Relaxed structures from a DFT study of the gas-phase oxidative addition Ir(acac) + SiH2Cl2 → Ir(SiH2Cl)(acac)Cl; acac: acetylacetonate

They can include metastable forms and fragments. Learned potentials proposed many of the starting structures.

A free molecule (5 C, 2 Cl, 9 H, 1 Ir, 2 O and 1 Si atoms, singlet), relaxed in ωB97X-D3(BJ):
20
pbc="F F F"
Ir 2.04 0.597 -0.466
C -1.868 0.429 -2.272
H -2.68 -0.309 -2.233
H -2.26 1.407 -1.949
H -1.503 0.539 -3.303
C -0.726 0.068 -1.363
O 0.359 0.689 -1.585
C -0.909 -0.882 -0.339
H -1.889 -1.348 -0.248
C 0.072 -1.271 0.565
C -0.215 -2.307 1.617
H 0.553 -3.094 1.576
H -1.21 -2.753 1.492
H -0.149 -1.833 2.608
O 1.282 -0.823 0.629
Cl 4.199 0.815 0.194
Si 1.504 2.223 1.003
H 2.018 1.971 2.365
H 1.939 3.55 0.501
Cl -0.559 2.331 1.209

The reactants' complex (5 C, 2 Cl, 9 H, 1 Ir, 2 O and 1 Si atoms, singlet), relaxed in ωB97X-D3(BJ):
20
pbc="F F F"
Ir 1.476 1.041 -1.089
C -0.434 -1.469 1.679
H -0.455 -0.776 2.534
H 0.399 -2.169 1.847
H -1.377 -2.028 1.643
C -0.188 -0.694 0.409
O 0.923 -0.044 0.418
C -1.121 -0.727 -0.632
H -2.008 -1.339 -0.466
C -1.043 -0.055 -1.871
C -2.15 -0.21 -2.883
H -2.957 -0.859 -2.52
H -2.563 0.782 -3.126
H -1.736 -0.631 -3.813
O -0.087 0.702 -2.236
Cl 2.774 0.117 3.192
Si 2.567 1.806 2.077
H 3.415 2.845 2.692
H 1.162 2.199 1.952
Cl 3.404 1.508 0.193
